Relaxed structures from a DFT study of Si on Ga's site at the As core of the 90° Shockley partial in GaAs (F-43m)

They can include metastable forms and reference structures, such as a clean host or a free molecule. Learned potentials proposed many of the starting structures, and made any amorphous part.

The defect in the dipole's cell (As288Ga287Si, charge +1), relaxed in r2SCAN:
576
Lattice="19.6274 -19.6999 0.0151 21.968 19.6999 -0.0305 0 0 16.0337" pbc="T T T"
As 20.435 -16.823 0.011
Ga 22.729 -15.995 0.01
As 15.679 -13.536 0.012
As 22.627 -13.539 0.007
Ga 18.004 -12.711 0.012
As 10.982 -10.253 0.023
As 17.971 -10.251 0.008
Ga 20.292 -9.435 0.006
As 20.327 -6.976 0.005
As 27.202 -6.992 -0.002
Ga 22.644 -6.152 0.001
Ga 29.503 -6.209 0.012
Ga 8.597 -6.116 0.017
Ga 15.706 -6.14 0
As 36.192 -3.784 0.036
As 8.503 -3.66 0.017
As 22.768 -3.691 -0.001
As 29.564 -3.75 0.015
Ga 3.811 -2.864 0.014
Ga 18.194 -2.869 -0.001
As 18.536 -0.425 -0.001
Ga 1.11 0.42 0.022
As 35.442 2.807 0.02
As 21.141 2.873 -0.006
Ga 16.641 3.744 -0.003
Ga 23.469 3.711 -0.008
Ga 37.757 3.707 -0.008
As 30.6 6.109 0.032
As 16.71 6.18 0.002
As 23.58 6.165 -0.004
Ga 19.002 6.986 -0.005
Ga 25.908 6.98 0.001
Ga 32.939 6.959 0.001
As 19.023 9.435 -0.001
As 25.946 9.44 -0.002
Ga 14.427 10.18 0.02
Ga 21.32 10.261 -0.007
Ga 28.272 10.264 0.011
As 21.282 12.718 -0.012
As 28.246 12.727 -0.006
Ga 16.675 13.439 0.01
Ga 23.586 13.545 -0.012
As 23.471 16 -0.023
Ga 18.851 16.816 0.005
As 3.448 -0.414 0.078
Ga 7.909 0.395 0.058
Ga 30.578 3.626 0.086
As 14.399 12.624 0.052
Ga 31.87 -3.018 0.188
Ga 13.89 0.613 0.267
As 32.419 -0.644 0.724
Ga 11.645 0.603 1.302
As 34.717 -0.659 1.763
Ga 12.181 -6.05 1.943
As 12.243 -3.569 1.851
As 28.792 -0.469 1.944
Ga 24.326 0.43 1.931
As 10.97 2.925 1.894
Ga 8.708 7.01 1.943
As 16.989 -16.809 2.015
Ga 19.297 -15.979 2.017
As 19.175 -13.53 2.013
As 26.05 -13.505 1.987
Ga 14.474 -12.744 2.018
Ga 21.482 -12.713 2.01
As 14.468 -10.263 2.01
As 21.443 -10.259 2.007
As 28.312 -10.255 1.986
Ga 30.622 -9.508 1.998
Ga 9.818 -9.387 2.031
Ga 16.805 -9.433 2.015
Ga 23.745 -9.433 2.006
As 30.615 -7.071 2.004
As 16.843 -6.965 2.018
As 23.773 -6.98 2.004
As 9.83 -6.897 2.017
Ga 19.181 -6.152 2.011
Ga 26.076 -6.174 1.999
As 5.022 -3.669 2.027
As 19.31 -3.692 2.015
As 26.17 -3.716 1.996
Si 35.075 -3.031 1.996
Ga 21.645 -2.857 2
Ga 28.469 -2.924 2.009
Ga 14.687 -2.811 1.978
As 21.974 -0.408 1.982
Ga 17.502 0.408 2.03
Ga 39.286 0.446 1.973
As 4.241 2.873 1.999
As 17.717 2.866 2.002
As 24.634 2.877 1.986
Ga 34.148 3.576 2.013
Ga 20.017 3.698 2.002
Ga 27.003 3.676 1.997
Ga 6.497 3.753 1.96
Ga 13.212 3.812 1.967
As 27.086 6.144 2
As 34.102 6.073 1.998
As 13.269 6.232 1.999
As 20.126 6.154 2.001
Ga 29.433 6.949 2.042
Ga 15.573 6.972 2.008
Ga 22.433 6.987 2.001
As 15.58 9.41 2.022
As 22.471 9.446 2
As 29.462 9.434 2.015
Ga 17.871 10.221 2.006
Ga 24.786 10.273 2.001
As 17.841 12.675 2.005
As 24.761 12.734 1.996
Ga 20.126 13.516 1.995
Ga 27.081 13.571 2.002
As 20.012 15.971 1.984
Ga 22.294 16.822 1.981
As 21.962 19.276 1.987
Ga 32.912 -6.335 2.105
Ga 7.346 -2.792 2.064
As 15.213 -0.401 2.059
Ga 4.651 0.425 2.066
As 31.703 2.774 2.139
As 32.89 -3.869 2.226
As 7.031 -0.34 2.203
Ga 31.029 0.405 2.458
As 11.757 -0.364 3.632
Ga 11.194 -2.752 3.913
As 38.097 -0.421 3.92
Ga 27.645 0.412 3.902
Ga 35.735 0.413 3.926
Ga 9.86 3.795 3.922
As 9.846 6.228 3.94
As 20.444 -16.82 4.02
Ga 22.738 -15.993 4.022
As 15.678 -13.543 4.017
As 22.623 -13.543 4.014
Ga 18.004 -12.717 4.016
Ga 24.915 -12.722 4.006
As 10.983 -10.261 4.028
As 17.974 -10.259 4.013
As 24.87 -10.274 4.006
Ga 27.165 -9.479 3.995
Ga 13.307 -9.386 4.006
Ga 20.294 -9.44 4.011
As 20.331 -6.983 4.009
As 27.164 -7.043 4.001
As 13.326 -6.899 3.983
Ga 29.472 -6.335 4.01
Ga 22.643 -6.153 4.005
Ga 15.684 -6.109 4.02
Ga 8.675 -6 4.028
As 29.487 -3.916 3.981
As 22.765 -3.697 4.001
As 36.199 -3.743 3.973
As 15.781 -3.644 4.029
As 8.7 -3.494 4.032
Ga 3.785 -2.875 4.02
Ga 25.077 -2.873 3.996
Ga 18.164 -2.85 4.016
As 3.445 -0.421 4.018
As 25.349 -0.419 3.971
Ga 1.132 0.427 3.997
Ga 14.056 0.391 4.046
Ga 20.873 0.422 4.021
As 28.145 2.834 4.025
As 35.417 2.849 3.994
As 14.286 2.865 3.955
As 21.154 2.874 4.002
As 7.575 2.995 3.989
Ga 16.58 3.677 4
Ga 23.483 3.706 3.995
Ga 37.759 3.702 3.981
As 16.681 6.133 4.01
As 23.594 6.167 4
Ga 32.94 6.947 4.011
Ga 12.136 7.008 4.001
Ga 18.979 6.956 4.006
Ga 25.923 6.992 4.002
As 12.126 9.438 4.008
As 19.011 9.411 4.007
As 25.969 9.461 4.001
Ga 14.436 10.174 4.036
Ga 21.308 10.247 4.004
Ga 28.3 10.304 4.011
As 21.273 12.705 4.001
As 28.306 12.787 4
Ga 16.673 13.463 3.993
Ga 23.575 13.533 3.997
As 23.453 15.987 3.988
Ga 18.852 16.834 3.957
As 18.526 -0.407 4.074
Ga 30.562 3.617 4.134
As 30.595 6.101 4.074
As 14.416 12.61 4.082
Ga 31.682 -3.014 4.263
Ga 8.071 0.605 4.288
As 31.157 -0.62 4.776
Ga 10.31 0.594 5.327
As 28.852 -0.619 5.76
As 34.771 -0.467 5.946
Ga 39.264 0.431 5.945
As 10.941 2.918 5.904
As 16.963 -16.819 6.02
Ga 19.279 -15.991 6.022
As 19.165 -13.538 6.023
As 26.045 -13.506 6.025
Ga 14.512 -12.698 6.021
Ga 21.475 -12.722 6.02
As 21.435 -10.266 6.017
As 28.308 -10.264 6
As 14.488 -10.233 6.007
Ga 30.608 -9.492 6.029
Ga 9.818 -9.391 6.031
Ga 16.821 -9.422 6.015
Ga 23.737 -9.444 6.008
As 30.6 -7.059 6.038
As 16.858 -6.964 6.009
As 23.76 -6.993 6.01
As 9.829 -6.901 6.03
Ga 19.192 -6.151 6.012
Ga 26.063 -6.204 6.008
Ga 12.177 -6.052 6.008
As 26.141 -3.757 6.003
As 4.997 -3.699 6.016
As 19.321 -3.696 6.007
As 12.23 -3.566 6.006
Ga 28.44 -3.027 5.973
Ga 21.655 -2.862 6.007
Ga 35.054 -2.921 6.019
Ga 7.306 -2.812 6.015
As 21.99 -0.415 6.016
Ga 24.306 0.442 5.996
As 4.236 2.877 6.014
As 17.696 2.862 6.01
As 24.618 2.887 6.008
Ga 13.231 3.706 5.968
Ga 20.011 3.687 6.004
Ga 26.971 3.704 6.003
Ga 34.236 3.692 6.043
Ga 6.502 3.753 6.019
As 20.121 6.148 6.009
As 13.256 6.157 5.989
As 27.075 6.164 6.014
As 34.158 6.153 6.012
Ga 15.553 6.95 6.015
Ga 8.71 6.996 5.962
Ga 22.432 6.977 6.004
As 15.572 9.395 6.037
As 22.467 9.436 6.007
As 29.456 9.453 6.024
Ga 17.86 10.227 6.003
Ga 24.782 10.259 6.005
As 17.829 12.685 5.999
As 24.749 12.718 6
Ga 20.114 13.53 5.997
Ga 27.066 13.548 5.998
As 19.98 15.989 5.978
Ga 22.274 16.829 5.982
As 21.978 19.289 5.967
Ga 32.891 -6.301 6.095
Ga 14.643 -2.783 6.056
As 6.75 -0.403 6.095
Ga 4.472 0.414 6.056
Ga 17.326 0.416 6.07
Ga 29.418 6.977 6.051
As 32.864 -3.865 6.177
As 14.934 -0.333 6.196
As 31.905 2.837 6.156
Ga 32.543 0.462 6.473
As 10.198 -0.391 7.636
Ga 10.815 -2.777 7.913
As 25.508 -0.419 7.936
Ga 27.895 0.424 7.899
Ga 35.935 0.402 7.9
Ga 9.874 3.765 7.924
As 20.433 -16.824 8.029
Ga 22.727 -15.996 8.028
As 15.683 -13.527 8.029
As 22.626 -13.539 8.024
Ga 18.007 -12.706 8.029
Ga 24.908 -12.681 8.016
As 10.983 -10.251 8.039
As 17.973 -10.247 8.025
As 24.879 -10.237 8.015
Ga 13.317 -9.414 8.016
Ga 20.294 -9.433 8.022
Ga 27.182 -9.442 8.004
As 20.329 -6.974 8.021
As 27.201 -6.992 8.014
As 13.358 -6.942 7.991
Ga 22.646 -6.151 8.017
Ga 29.501 -6.204 8.035
Ga 8.596 -6.116 8.035
Ga 15.707 -6.139 8.017
As 36.226 -3.79 7.991
As 8.501 -3.661 8.035
As 15.835 -3.684 8.011
As 22.772 -3.691 8.013
As 29.561 -3.745 8.025
Ga 3.802 -2.865 8.029
Ga 18.195 -2.868 8.016
Ga 25.091 -2.862 8.003
As 18.537 -0.424 8.016
As 38.226 -0.431 7.972
Ga 1.109 0.419 8.043
Ga 20.855 0.424 7.999
As 35.448 2.833 8.027
As 7.63 2.875 7.999
As 21.141 2.874 8.012
As 28.183 2.862 7.983
As 14.36 2.997 8.005
Ga 16.641 3.746 8.014
Ga 23.469 3.711 8.01
Ga 37.761 3.719 8.009
As 30.601 6.111 8.05
As 9.84 6.199 7.96
As 16.71 6.183 8.02
As 23.58 6.166 8.015
Ga 12.137 6.971 7.99
Ga 18.999 6.996 8.011
Ga 25.909 6.98 8.02
Ga 32.94 6.961 8.018
As 12.131 9.404 8.002
As 19.016 9.447 8.013
As 25.945 9.441 8.016
Ga 14.425 10.196 8.041
Ga 21.315 10.267 8.008
Ga 28.271 10.263 8.029
As 21.273 12.724 8.005
As 28.245 12.727 8.012
Ga 16.68 13.466 8.005
Ga 23.579 13.547 8.003
As 23.459 16.001 7.991
Ga 18.846 16.807 7.997
As 3.446 -0.415 8.095
Ga 7.909 0.395 8.075
Ga 30.58 3.629 8.107
As 14.401 12.638 8.083
Ga 31.864 -3.01 8.236
Ga 13.89 0.614 8.284
As 32.426 -0.623 8.744
Ga 11.645 0.604 9.318
As 34.719 -0.612 9.766
As 12.243 -3.569 9.868
Ga 24.327 0.429 9.947
As 10.97 2.926 9.91
As 16.984 -16.811 10.032
Ga 19.292 -15.981 10.034
As 19.174 -13.531 10.03
As 26.046 -13.51 10.004
Ga 14.475 -12.739 10.035
Ga 21.481 -12.714 10.027
As 14.47 -10.259 10.027
As 21.442 -10.259 10.023
As 28.304 -10.263 10.003
Ga 30.612 -9.517 10.015
Ga 9.819 -9.388 10.048
Ga 16.806 -9.431 10.032
Ga 23.743 -9.434 10.022
As 30.602 -7.087 10.021
As 16.845 -6.964 10.035
As 23.77 -6.981 10.02
As 9.83 -6.898 10.034
Ga 19.182 -6.152 10.027
Ga 26.073 -6.176 10.015
Ga 12.181 -6.05 9.96
As 5.014 -3.669 10.044
As 19.313 -3.692 10.031
As 26.167 -3.718 10.012
Ga 35.099 -3.03 10.023
Ga 21.649 -2.857 10.015
Ga 28.466 -2.93 10.025
Ga 14.688 -2.81 9.995
As 28.789 -0.472 9.965
As 21.975 -0.408 9.999
Ga 17.502 0.409 10.046
Ga 39.277 0.439 9.992
As 4.238 2.87 10.017
As 17.717 2.867 10.019
As 24.635 2.876 10.003
Ga 34.154 3.582 10.03
Ga 6.494 3.75 9.977
Ga 20.016 3.703 10.018
Ga 27.005 3.675 10.014
Ga 13.212 3.813 9.984
As 27.087 6.143 10.018
As 34.103 6.078 10.014
As 13.269 6.233 10.016
As 20.123 6.161 10.017
Ga 8.704 7.004 9.96
Ga 15.572 6.977 10.024
Ga 22.431 6.991 10.018
As 15.579 9.415 10.039
As 29.463 9.435 10.033
As 22.466 9.45 10.017
Ga 17.865 10.242 10.022
Ga 24.782 10.275 10.018
As 17.826 12.693 10.021
As 24.754 12.736 10.012
Ga 20.111 13.526 10.012
Ga 27.075 13.571 10.019
As 19.997 15.98 10.001
Ga 22.28 16.82 9.998
As 21.957 19.275 10.004
Ga 32.883 -6.309 10.127
Ga 7.341 -2.794 10.081
As 15.213 -0.401 10.075
Ga 4.648 0.422 10.083
Ga 29.434 6.949 10.06
As 7.029 -0.341 10.22
As 31.707 2.778 10.157
As 32.853 -3.876 10.251
Ga 31.028 0.407 10.469
As 11.757 -0.364 11.648
Ga 11.194 -2.752 11.929
As 38.075 -0.426 11.932
Ga 27.643 0.409 11.919
Ga 35.699 0.424 11.895
Ga 9.859 3.794 11.939
As 20.441 -16.823 12.037
Ga 22.735 -15.995 12.039
As 15.679 -13.54 12.034
As 22.62 -13.545 12.031
Ga 18.004 -12.716 12.032
Ga 24.912 -12.725 12.023
As 10.984 -10.263 12.046
As 17.975 -10.258 12.03
As 24.865 -10.278 12.023
Ga 27.159 -9.483 12.012
Ga 13.307 -9.386 12.023
Ga 20.294 -9.44 12.028
As 20.331 -6.983 12.026
As 27.156 -7.048 12.019
As 13.327 -6.899 12
Ga 29.463 -6.339 12.022
Ga 22.643 -6.154 12.023
Ga 15.684 -6.109 12.037
Ga 8.674 -6.001 12.044
As 29.458 -3.922 12.011
As 22.765 -3.698 12.019
As 15.782 -3.643 12.045
As 8.698 -3.494 12.047
Ga 3.776 -2.877 12.039
Ga 25.077 -2.874 12.014
Ga 18.165 -2.85 12.032
As 3.441 -0.422 12.036
As 25.347 -0.42 11.989
Ga 1.128 0.424 12.013
Ga 20.873 0.422 12.037
As 28.146 2.832 12.042
As 14.286 2.866 11.972
As 21.153 2.875 12.017
As 35.417 2.861 12.017
As 7.574 2.994 12.005
Ga 16.58 3.678 12.016
Ga 23.483 3.707 12.01
Ga 37.757 3.705 11.998
As 16.681 6.135 12.025
As 9.845 6.227 11.956
As 23.593 6.168 12.015
Ga 32.942 6.945 12.03
Ga 12.135 7.007 12.017
Ga 18.976 6.965 12.022
Ga 25.923 6.992 12.018
As 12.126 9.436 12.022
As 19.004 9.422 12.025
As 25.967 9.462 12.017
Ga 14.434 10.183 12.049
Ga 21.303 10.253 12.022
Ga 28.299 10.305 12.027
As 21.264 12.71 12.018
As 28.305 12.788 12.016
Ga 16.68 13.482 12.034
Ga 23.568 13.535 12.015
As 23.441 15.989 12.01
Ga 18.846 16.825 11.998
As 36.233 -3.766 12.059
As 18.526 -0.407 12.09
Ga 14.056 0.391 12.062
As 30.596 6.1 12.093
As 14.419 12.615 12.087
Ga 31.661 -3.041 12.246
Ga 30.563 3.616 12.151
Ga 8.07 0.604 12.305
As 31.153 -0.639 12.784
Ga 10.31 0.594 13.343
As 28.852 -0.62 13.778
As 34.774 -0.472 13.944
Ga 39.255 0.426 13.941
As 10.941 2.918 13.921
As 16.961 -16.822 14.037
Ga 19.277 -15.993 14.039
As 19.163 -13.54 14.04
As 26.045 -13.507 14.041
Ga 14.51 -12.701 14.038
Ga 21.473 -12.723 14.037
As 21.434 -10.268 14.035
As 28.307 -10.266 14.016
As 14.487 -10.235 14.024
Ga 30.607 -9.494 14.042
Ga 9.818 -9.392 14.048
Ga 16.82 -9.424 14.033
Ga 23.735 -9.445 14.026
As 30.598 -7.062 14.05
As 16.858 -6.965 14.027
As 23.758 -6.994 14.029
As 9.829 -6.902 14.046
Ga 19.191 -6.152 14.029
Ga 26.061 -6.204 14.025
Ga 12.177 -6.053 14.024
As 26.133 -3.757 14.028
As 4.997 -3.699 14.031
As 19.321 -3.697 14.024
As 12.23 -3.566 14.022
Ga 28.43 -3.024 13.997
Ga 21.655 -2.863 14.024
Ga 35.05 -2.926 14.031
Ga 7.306 -2.812 14.03
As 21.989 -0.415 14.032
Ga 24.304 0.442 14.012
As 4.236 2.876 14.03
As 17.696 2.862 14.026
As 24.618 2.886 14.024
Ga 13.231 3.705 13.985
Ga 20.011 3.687 14.018
Ga 26.971 3.705 14.017
Ga 6.501 3.752 14.035
As 20.121 6.147 14.022
As 34.157 6.147 14.034
As 13.256 6.156 14.005
As 27.075 6.164 14.03
Ga 15.553 6.948 14.031
Ga 8.709 6.994 13.978
Ga 22.431 6.977 14.019
As 15.573 9.393 14.049
As 22.467 9.436 14.021
As 29.456 9.453 14.04
Ga 17.861 10.225 14.032
Ga 24.782 10.259 14.021
As 17.83 12.682 14.033
As 24.749 12.718 14.015
Ga 20.114 13.53 14.022
Ga 27.066 13.548 14.014
As 19.979 15.988 14.018
Ga 22.273 16.829 14.015
As 21.974 19.288 13.984
Ga 32.891 -6.306 14.095
Ga 14.643 -2.783 14.072
As 6.75 -0.403 14.112
Ga 4.472 0.414 14.072
Ga 17.326 0.416 14.086
Ga 34.234 3.683 14.063
Ga 29.418 6.977 14.067
As 32.858 -3.87 14.174
As 14.934 -0.333 14.213
As 31.905 2.824 14.174
Ga 32.547 0.445 14.471
As 10.199 -0.391 15.653
Ga 10.816 -2.777 15.929
Ga 27.894 0.425 15.911
Ga 35.941 0.374 15.897
Ga 9.874 3.764 15.941
Ga 24.909 -12.681 16.033
As 24.88 -10.237 16.032
Ga 13.316 -9.415 16.032
Ga 27.184 -9.442 16.02
As 13.357 -6.943 16.007
As 15.834 -3.685 16.028
Ga 25.085 -2.861 16.024
As 25.506 -0.418 15.953
As 38.235 -0.429 15.988
Ga 20.854 0.423 16.016
As 7.63 2.876 16.015
As 28.181 2.862 15.999
As 14.36 2.996 16.022
As 9.84 6.199 15.977
Ga 12.137 6.969 16.007
As 12.13 9.403 16.017
